Relaxed structures from a DFT study of Zr on Ru's site at the prismatic ⟨a⟩ edge dislocation in Ru (P63/mmc)

They can include metastable forms and reference structures, such as a clean host or a free molecule. Learned potentials proposed many of the starting structures, and made any amorphous part.

The defect in the dipole's cell (Ru647Zr), relaxed in PBEsol with the first 422 atoms held:
648
Lattice="36.5623 0 0 1.2785 27.9945 0 0 0 8.4954" pbc="T T T"
Ru 33.139 1.44 0.001
Ru 16.396 1.511 0.001
Ru 13.59 1.647 0.001
Ru 35.95 1.571 0.001
Ru 2.203 1.706 0.001
Ru 5.069 1.844 0.001
Ru 10.767 1.772 0.001
Ru 7.897 1.909 0.001
Ru 20.654 3.629 0.001
Ru 28.887 3.576 0.001
Ru 17.89 3.741 0.001
Ru 31.65 3.666 0.001
Ru 34.426 3.784 0.001
Ru 0.657 3.914 0.001
Ru 15.121 3.865 0.001
Ru 12.313 3.998 0.001
Ru 3.474 4.056 0.001
Ru 9.509 4.143 0.001
Ru 6.395 4.243 0.001
Ru 22.066 5.915 0.001
Ru 24.777 5.869 0.001
Ru 27.488 5.876 0.001
Ru 30.207 5.932 0.001
Ru 19.352 6 0.001
Ru 32.933 6.026 0.001
Ru 16.627 6.112 0.001
Ru 35.669 6.143 0.001
Ru 13.882 6.231 0.001
Ru 1.887 6.271 0.001
Ru 4.671 6.44 0
Ru 8.126 6.424 0.002
Ru 11.076 6.373 0.001
Ru 23.445 8.224 0.001
Ru 26.122 8.202 0.002
Ru 28.802 8.229 0.001
Ru 20.774 8.295 0.001
Ru 31.477 8.304 0.001
Ru 18.115 8.397 0.001
Ru 34.137 8.417 0.001
Ru 15.479 8.521 0.001
Ru 36.764 8.554 0.001
Ru 2.775 8.739 0.001
Ru 12.884 8.674 0.001
Ru 5.314 8.927 0
Ru 10.343 8.872 0.001
Ru 7.816 8.973 0
Ru 24.787 10.545 0.002
Ru 27.44 10.544 0.001
Ru 22.142 10.601 0.001
Ru 30.089 10.6 0.002
Ru 19.509 10.702 0.001
Ru 32.725 10.705 0.001
Ru 16.89 10.828 0.001
Ru 35.343 10.842 0.001
Ru 1.378 11.002 0.001
Ru 14.286 10.968 0.001
Ru 11.699 11.111 0
Ru 3.963 11.15 0
Ru 9.12 11.232 0
Ru 6.54 11.268 0
Ru 18.256 13.143 0.001
Ru 33.964 13.14 0.001
Ru 15.657 13.281 0.001
Ru 36.562 13.297 0.001
Ru 2.6 13.446 0.001
Ru 13.059 13.422 0.001
Ru 10.453 13.534 0
Ru 5.211 13.555 0
Ru 7.834 13.588 0
Ru 17.01 15.596 0.001
Ru 35.2 15.591 0.001
Ru 1.245 15.732 0.001
Ru 14.404 15.726 0.001
Ru 3.868 15.844 0.001
Ru 11.784 15.834 0.001
Ru 6.508 15.903 0
Ru 9.151 15.898 0
Ru 15.769 18.034 0.001
Ru 36.43 18.025 0.001
Ru 2.503 18.141 0.001
Ru 13.133 18.141 0.001
Ru 5.159 18.216 0.001
Ru 7.822 18.243 0
Ru 10.483 18.217 0.001
Ru 1.092 20.422 0.001
Ru 14.523 20.439 0.001
Ru 3.776 20.514 0.001
Ru 11.845 20.524 0.001
Ru 6.469 20.566 0.001
Ru 9.158 20.57 0.001
Ru 2.343 22.786 0.001
Ru 13.249 22.813 0.001
Ru 5.077 22.868 0.001
Ru 7.804 22.904 0.001
Ru 10.526 22.884 0.001
Ru 37.432 25.022 0.001
Ru 3.651 25.136 0.001
Ru 14.694 25.067 0.001
Ru 6.417 25.216 0.001
Ru 9.171 25.229 0.001
Ru 11.925 25.176 0.001
Ru 35.924 27.229 0.001
Ru 16.175 27.292 0.001
Ru 2.173 27.36 0.001
Ru 13.38 27.418 0.001
Ru 4.981 27.483 0.001
Ru 10.567 27.534 0.001
Ru 7.786 27.562 0.001
Ru 14.957 0.839 2.125
Ru 34.579 0.771 2.125
Ru 0.827 0.902 2.125
Ru 3.659 1.037 2.125
Ru 12.157 0.965 2.125
Ru 6.496 1.134 2.125
Ru 9.307 1.102 2.125
Ru 19.245 2.928 2.125
Ru 30.288 2.863 2.125
Ru 16.472 3.05 2.125
Ru 33.07 2.978 2.125
Ru 35.86 3.106 2.125
Ru 2.108 3.243 2.125
Ru 13.678 3.187 2.125
Ru 10.872 3.315 2.124
Ru 4.968 3.399 2.125
Ru 7.934 3.515 2.124
Ru 23.413 5.112 2.125
Ru 26.134 5.093 2.125
Ru 28.861 5.13 2.125
Ru 20.689 5.183 2.125
Ru 31.595 5.213 2.125
Ru 17.957 5.288 2.125
Ru 34.339 5.323 2.125
Ru 0.541 5.446 2.125
Ru 15.217 5.404 2.125
Ru 12.43 5.527 2.125
Ru 3.346 5.568 2.125
Ru 6.318 5.638 2.125
Ru 9.603 5.611 2.124
Ru 24.779 7.427 2.125
Ru 27.469 7.432 2.125
Ru 22.092 7.472 2.125
Ru 30.161 7.484 2.125
Ru 19.414 7.556 2.125
Ru 32.845 7.577 2.125
Ru 16.748 7.666 2.125
Ru 35.508 7.695 2.125
Ru 1.57 7.84 2.125
Ru 14.112 7.795 2.125
Ru 4.108 8.04 2.125
Ru 6.596 8.019 2.122
Ru 11.534 7.96 2.124
Ru 9.025 8.075 2.125
Ru 23.453 9.779 2.125
Ru 26.115 9.755 2.125
Ru 28.778 9.782 2.125
Ru 20.803 9.855 2.125
Ru 31.433 9.858 2.125
Ru 18.169 9.961 2.125
Ru 34.069 9.974 2.125
Ru 15.552 10.085 2.125
Ru 36.681 10.11 2.125
Ru 12.957 10.219 2.124
Ru 2.706 10.267 2.124
Ru 5.28 10.43 2.124
Ru 10.38 10.374 2.124
Ru 7.823 10.495 2.124
Ru 19.533 12.269 2.125
Ru 32.691 12.267 2.125
Ru 16.926 12.399 2.125
Ru 35.298 12.409 2.125
Ru 14.328 12.541 2.125
Ru 1.331 12.571 2.125
Ru 3.927 12.704 2.124
Ru 11.735 12.678 2.124
Ru 6.529 12.803 2.124
Ru 9.135 12.777 2.124
Ru 15.679 14.852 2.125
Ru 36.534 14.86 2.125
Ru 2.579 14.997 2.124
Ru 13.073 14.981 2.124
Ru 5.198 15.096 2.124
Ru 7.83 15.126 2.124
Ru 10.457 15.081 2.124
Ru 1.212 17.295 2.125
Ru 14.427 17.294 2.125
Ru 3.847 17.399 2.124
Ru 11.796 17.395 2.124
Ru 6.497 17.454 2.124
Ru 9.149 17.451 2.124
Ru 2.46 19.695 2.125
Ru 13.163 19.7 2.124
Ru 5.136 19.769 2.124
Ru 7.815 19.795 2.124
Ru 10.493 19.772 2.124
Ru 1.005 21.973 2.125
Ru 14.585 21.995 2.125
Ru 3.73 22.066 2.125
Ru 6.45 22.121 2.124
Ru 9.16 22.127 2.124
Ru 11.872 22.081 2.124
Ru 2.289 24.333 2.125
Ru 5.052 24.422 2.124
Ru 10.537 24.442 2.125
Ru 13.284 24.367 2.125
Ru 7.796 24.463 2.124
Ru 14.748 26.611 2.125
Ru 37.363 26.559 2.125
Ru 3.606 26.682 2.125
Ru 11.949 26.733 2.125
Ru 6.4 26.777 2.125
Ru 9.174 26.795 2.124
Ru 33.139 1.44 4.249
Ru 16.396 1.511 4.249
Ru 13.59 1.647 4.249
Ru 35.95 1.571 4.249
Ru 2.203 1.706 4.249
Ru 5.069 1.844 4.248
Ru 10.767 1.772 4.249
Ru 7.897 1.909 4.248
Ru 20.654 3.629 4.249
Ru 28.887 3.576 4.249
Ru 17.89 3.741 4.249
Ru 31.65 3.666 4.249
Ru 34.426 3.784 4.249
Ru 0.657 3.914 4.249
Ru 15.121 3.864 4.249
Ru 12.313 3.998 4.249
Ru 3.474 4.056 4.248
Ru 9.509 4.143 4.249
Ru 6.395 4.243 4.249
Ru 22.066 5.915 4.249
Ru 24.777 5.869 4.249
Ru 27.488 5.876 4.249
Ru 30.207 5.932 4.249
Ru 19.352 6 4.249
Ru 32.933 6.026 4.249
Ru 16.627 6.112 4.249
Ru 35.669 6.143 4.249
Ru 13.882 6.231 4.248
Ru 1.887 6.271 4.248
Ru 4.671 6.439 4.248
Ru 8.126 6.424 4.25
Ru 11.076 6.373 4.249
Ru 23.445 8.224 4.249
Ru 26.122 8.202 4.249
Ru 28.802 8.229 4.249
Ru 20.774 8.295 4.249
Ru 31.477 8.304 4.249
Ru 18.115 8.397 4.249
Ru 34.137 8.417 4.249
Ru 15.479 8.521 4.249
Ru 36.764 8.554 4.249
Ru 2.775 8.739 4.248
Ru 12.884 8.674 4.248
Ru 5.314 8.927 4.248
Ru 10.343 8.872 4.249
Ru 7.816 8.973 4.247
Ru 24.787 10.545 4.249
Ru 27.44 10.544 4.249
Ru 22.142 10.601 4.249
Ru 30.089 10.6 4.249
Ru 19.509 10.702 4.249
Ru 32.725 10.705 4.249
Ru 16.89 10.828 4.249
Ru 35.343 10.842 4.249
Ru 1.378 11.002 4.248
Ru 14.286 10.968 4.249
Ru 11.699 11.111 4.248
Ru 3.963 11.15 4.248
Ru 9.12 11.232 4.248
Ru 6.54 11.268 4.248
Ru 18.256 13.143 4.249
Ru 33.964 13.14 4.249
Ru 15.657 13.281 4.249
Ru 36.562 13.297 4.249
Ru 2.6 13.446 4.248
Ru 13.059 13.422 4.248
Ru 10.453 13.534 4.248
Ru 5.211 13.555 4.248
Ru 7.834 13.588 4.248
Ru 17.01 15.596 4.249
Ru 35.2 15.591 4.249
Ru 1.245 15.732 4.248
Ru 14.404 15.726 4.248
Ru 3.868 15.844 4.248
Ru 11.784 15.834 4.248
Ru 6.508 15.903 4.248
Ru 9.151 15.898 4.248
Ru 15.769 18.034 4.249
Ru 36.43 18.025 4.249
Ru 2.503 18.141 4.248
Ru 13.133 18.141 4.248
Ru 5.159 18.216 4.248
Ru 7.822 18.243 4.248
Ru 10.483 18.217 4.248
Ru 1.092 20.422 4.249
Ru 14.523 20.439 4.248
Ru 3.776 20.514 4.248
Ru 11.845 20.524 4.248
Ru 6.469 20.566 4.248
Ru 9.158 20.57 4.248
Ru 2.343 22.786 4.249
Ru 13.249 22.813 4.248
Ru 5.077 22.868 4.248
Ru 7.804 22.904 4.248
Ru 10.526 22.884 4.248
Ru 37.432 25.022 4.249
Ru 3.651 25.136 4.249
Ru 14.694 25.067 4.249
Ru 6.417 25.216 4.248
Ru 9.171 25.229 4.248
Ru 11.925 25.176 4.248
Ru 35.924 27.229 4.249
Ru 16.175 27.292 4.249
Ru 2.173 27.36 4.249
Ru 13.38 27.418 4.249
Ru 4.981 27.483 4.249
Ru 10.567 27.534 4.248
Ru 7.786 27.562 4.248
Ru 14.957 0.839 6.372
Ru 34.579 0.771 6.373
Ru 0.827 0.902 6.372
Ru 3.659 1.037 6.372
Ru 12.157 0.965 6.373
Ru 6.496 1.134 6.372
Ru 9.307 1.102 6.372
Ru 19.245 2.928 6.373
Ru 30.288 2.863 6.373
Ru 16.472 3.05 6.373
Ru 33.07 2.978 6.373
Ru 35.86 3.106 6.372
Ru 2.108 3.243 6.372
Ru 13.678 3.187 6.373
Ru 10.872 3.315 6.372
Ru 4.968 3.399 6.372
Ru 7.934 3.515 6.372
Ru 23.413 5.112 6.373
Ru 26.134 5.093 6.373
Ru 28.861 5.13 6.373
Ru 20.689 5.183 6.373
Ru 31.595 5.213 6.373
Ru 17.957 5.288 6.373
Ru 34.339 5.323 6.372
Ru 0.541 5.446 6.372
Ru 15.217 5.404 6.373
Ru 12.43 5.527 6.373
Ru 3.346 5.568 6.373
Ru 6.318 5.638 6.373
Ru 9.602 5.611 6.372
Ru 24.779 7.427 6.373
Ru 27.469 7.432 6.373
Ru 22.092 7.472 6.373
Ru 30.161 7.484 6.373
Ru 19.414 7.556 6.373
Ru 32.845 7.577 6.372
Ru 16.748 7.666 6.373
Ru 35.508 7.695 6.373
Ru 1.57 7.84 6.373
Ru 14.112 7.795 6.372
Ru 4.108 8.04 6.372
Ru 6.596 8.019 6.37
Ru 11.534 7.96 6.372
Ru 9.025 8.075 6.372
Ru 23.453 9.779 6.373
Ru 26.115 9.755 6.373
Ru 28.778 9.782 6.373
Ru 20.803 9.855 6.373
Ru 31.433 9.858 6.373
Ru 18.169 9.961 6.373
Ru 34.069 9.974 6.373
Ru 15.552 10.085 6.372
Ru 36.681 10.11 6.372
Ru 12.957 10.219 6.372
Ru 2.706 10.267 6.372
Ru 5.28 10.43 6.371
Ru 10.38 10.374 6.372
Ru 7.823 10.495 6.371
Ru 19.533 12.269 6.373
Ru 32.691 12.267 6.373
Ru 16.926 12.399 6.372
Ru 35.298 12.409 6.372
Ru 14.328 12.541 6.372
Ru 1.331 12.571 6.372
Ru 3.927 12.704 6.372
Ru 11.735 12.678 6.372
Ru 6.529 12.803 6.371
Ru 9.135 12.777 6.371
Ru 15.679 14.852 6.372
Ru 36.534 14.86 6.372
Ru 2.579 14.997 6.372
Ru 13.073 14.981 6.372
Ru 5.198 15.096 6.371
Ru 7.83 15.126 6.372
Ru 10.457 15.081 6.371
Ru 1.212 17.295 6.372
Ru 14.427 17.294 6.372
Ru 3.847 17.399 6.372
Ru 11.796 17.395 6.372
Ru 6.497 17.454 6.372
Ru 9.149 17.451 6.372
Ru 2.46 19.695 6.372
Ru 13.163 19.7 6.372
Ru 5.136 19.769 6.372
Ru 7.815 19.795 6.372
Ru 10.493 19.772 6.372
Ru 1.005 21.973 6.372
Ru 14.585 21.995 6.372
Ru 3.73 22.066 6.372
Ru 6.45 22.121 6.372
Ru 9.16 22.127 6.372
Ru 11.872 22.081 6.372
Ru 2.289 24.333 6.372
Ru 5.052 24.422 6.372
Ru 10.537 24.442 6.372
Ru 13.284 24.367 6.372
Ru 7.796 24.463 6.372
Ru 14.748 26.611 6.372
Ru 37.363 26.559 6.372
Ru 3.606 26.682 6.372
Ru 11.949 26.733 6.372
Ru 6.4 26.777 6.372
Ru 9.174 26.795 6.372
Ru 22.001 1.241 0.001
Ru 24.768 1.18 0.002
Ru 27.536 1.205 0.001
Ru 30.339 1.322 0.001
Ru 19.19 1.387 0.001
Ru 23.403 3.544 0.001
Ru 26.14 3.525 0.001
Ru 23.478 12.914 0.002
Ru 26.106 12.872 0.002
Ru 28.738 12.906 0.001
Ru 20.863 13.014 0.001
Ru 31.355 13.005 0.001
Ru 24.798 15.218 0.002
Ru 27.406 15.2 0.002
Ru 22.198 15.319 0.002
Ru 30.008 15.302 0.002
Ru 32.602 15.432 0.001
Ru 19.608 15.452 0.001
Ru 26.103 17.492 0.002
Ru 31.23 17.737 0.001
Ru 20.97 17.768 0.001
Ru 18.379 17.906 0.001
Ru 33.817 17.887 0.001
Ru 22.383 20.043 0
Ru 27.316 19.965 0.027
Ru 19.808 20.2 0.003
Ru 32.373 20.168 -0.001
Ru 17.18 20.327 0.001
Ru 34.998 20.302 0.001
Ru 24.163 22.313 0.041
Ru 27.898 22.26 0.041
Ru 30.684 22.435 0
Ru 21.438 22.471 0.003
Ru 18.686 22.591 0.001
Ru 33.447 22.555 0.001
Ru 15.969 22.709 0.001
Ru 36.177 22.678 0.002
Ru 29.059 24.63 0.017
Ru 23.009 24.69 0.01
Ru 20.234 24.815 0
Ru 31.872 24.767 0.001
Ru 17.451 24.95 0.002
Ru 34.664 24.901 0.002
Ru 24.652 26.838 0
Ru 21.762 27.032 0.004
Ru 30.312 26.97 0.008
Ru 33.129 27.106 0.001
Ru 18.97 27.163 0.002
Ru 24.896 19.926 0.057
Ru 23.386 0.429 2.125
Ru 26.146 0.406 2.125
Ru 28.968 0.519 2.125
Ru 20.556 0.577 2.125
Ru 31.771 0.645 2.125
Ru 17.762 0.708 2.125
Ru 22.019 2.807 2.125
Ru 24.769 2.754 2.125
Ru 27.519 2.771 2.125
Ru 24.786 12.099 2.125
Ru 27.43 12.096 2.125
Ru 22.152 12.161 2.125
Ru 30.068 12.157 2.125
Ru 26.101 14.413 2.126
Ru 28.726 14.447 2.125
Ru 23.48 14.46 2.125
Ru 20.874 14.571 2.125
Ru 31.335 14.556 2.125
Ru 18.278 14.712 2.125
Ru 33.934 14.705 2.125
Ru 27.396 16.732 2.126
Ru 24.807 16.763 2.125
Ru 22.231 16.884 2.125
Ru 29.969 16.86 2.126
Ru 19.643 17.021 2.125
Ru 32.559 16.995 2.125
Ru 17.043 17.164 2.125
Ru 35.157 17.156 2.125
Ru 26.121 19.016 2.126
Ru 23.577 19.123 2.125
Ru 28.621 19.082 2.126
Ru 21.039 19.323 2.126
Ru 31.159 19.281 2.125
Ru 33.737 19.445 2.125
Ru 18.446 19.469 2.125
Ru 15.817 19.595 2.125
Ru 36.364 19.579 2.125
Ru 29.462 21.524 2.125
Ru 22.718 21.593 2.125
Ru 25.736 21.576 2.128
Ru 32.118 21.738 2.125
Ru 20.009 21.767 2.125
Ru 17.286 21.879 2.125
Ru 34.864 21.851 2.125
Ru 27.651 23.726 2.125
Ru 24.373 23.847 2.124
Ru 21.589 24.004 2.124
Ru 30.512 23.957 2.125
Ru 18.793 24.135 2.125
Ru 33.32 24.091 2.125
Ru 36.087 24.216 2.125
Ru 16.039 24.255 2.125
Ru 26.057 25.993 2.126
Ru 23.161 26.221 2.125
Ru 28.883 26.154 2.125
Ru 31.769 26.301 2.125
Ru 20.332 26.353 2.125
Ru 34.564 26.436 2.125
Ru 17.534 26.489 2.125
Ru 22.001 1.241 4.249
Ru 24.768 1.18 4.249
Ru 27.536 1.205 4.249
Ru 30.339 1.323 4.249
Ru 19.19 1.387 4.25
Ru 23.403 3.545 4.249
Ru 26.14 3.525 4.249
Ru 23.478 12.914 4.249
Ru 26.106 12.872 4.249
Ru 28.738 12.906 4.25
Ru 20.863 13.014 4.25
Ru 31.356 13.005 4.25
Ru 24.798 15.218 4.249
Ru 27.406 15.2 4.25
Ru 22.198 15.319 4.249
Ru 30.008 15.302 4.25
Ru 32.602 15.432 4.249
Ru 19.608 15.452 4.249
Ru 26.103 17.492 4.249
Ru 31.23 17.737 4.25
Ru 18.379 17.906 4.25
Ru 33.817 17.887 4.249
Ru 24.896 19.926 4.194
Ru 27.316 19.964 4.225
Ru 19.808 20.2 4.247
Ru 17.18 20.327 4.249
Ru 34.998 20.302 4.249
Ru 24.163 22.314 4.21
Ru 27.898 22.26 4.208
Ru 30.684 22.435 4.25
Ru 21.438 22.471 4.247
Ru 18.686 22.591 4.248
Ru 33.448 22.555 4.249
Ru 15.969 22.709 4.248
Ru 36.177 22.677 4.249
Ru 29.058 24.63 4.233
Ru 23.008 24.69 4.24
Ru 20.235 24.816 4.249
Ru 31.872 24.767 4.249
Ru 17.45 24.95 4.248
Ru 34.664 24.901 4.248
Ru 21.762 27.032 4.247
Ru 30.313 26.97 4.242
Ru 33.129 27.106 4.249
Ru 18.97 27.163 4.248
Ru 23.548 17.624 4.255
Ru 28.651 17.587 4.255
Ru 20.97 17.768 4.25
Ru 22.384 20.044 4.25
Ru 29.827 19.973 4.254
Ru 32.373 20.167 4.25
Ru 26.059 24.321 4.292
Ru 24.652 26.839 4.25
Ru 27.434 26.819 4.252
Ru 23.389 0.427 6.373
Ru 26.146 0.408 6.373
Ru 28.97 0.516 6.373
Ru 20.558 0.571 6.373
Ru 31.771 0.645 6.373
Ru 17.762 0.707 6.372
Ru 22.018 2.807 6.373
Ru 24.768 2.753 6.373
Ru 27.52 2.772 6.373
Ru 24.786 12.1 6.373
Ru 27.429 12.097 6.373
Ru 22.152 12.161 6.373
Ru 30.068 12.156 6.373
Ru 26.101 14.412 6.373
Ru 23.482 14.462 6.373
Ru 28.723 14.451 6.373
Ru 20.876 14.574 6.373
Ru 31.334 14.559 6.373
Ru 18.278 14.712 6.373
Ru 33.934 14.705 6.373
Ru 27.391 16.737 6.373
Ru 24.806 16.758 6.373
Ru 22.231 16.891 6.373
Ru 29.968 16.865 6.373
Ru 19.643 17.02 6.373
Ru 32.558 16.997 6.373
Ru 17.043 17.164 6.373
Ru 35.156 17.156 6.373
Ru 26.096 19.03 6.373
Ru 28.597 19.113 6.373
Ru 23.595 19.154 6.373
Ru 21.041 19.322 6.373
Ru 31.154 19.279 6.373
Ru 33.736 19.446 6.373
Ru 18.448 19.471 6.373
Ru 15.818 19.595 6.372
Ru 36.364 19.579 6.373
Ru 29.448 21.543 6.373
Ru 22.692 21.588 6.372
Zr 25.996 21.729 6.373
Ru 32.124 21.738 6.373
Ru 20.009 21.768 6.373
Ru 17.286 21.88 6.373
Ru 34.863 21.852 6.373
Ru 24.302 23.842 6.372
Ru 27.79 23.779 6.372
Ru 21.593 24.005 6.373
Ru 30.506 23.964 6.373
Ru 18.788 24.134 6.372
Ru 33.327 24.092 6.373
Ru 36.086 24.217 6.373
Ru 16.041 24.255 6.372
Ru 26.052 25.998 6.373
Ru 23.149 26.219 6.372
Ru 28.92 26.169 6.373
Ru 31.766 26.304 6.373
Ru 20.328 26.356 6.372
Ru 34.567 26.436 6.373
Ru 17.534 26.489 6.373
Ru 23.548 17.624 8.491
Ru 28.651 17.587 8.492
Ru 29.827 19.973 8.492
Ru 26.057 24.321 8.455
Ru 27.434 26.819 8.494
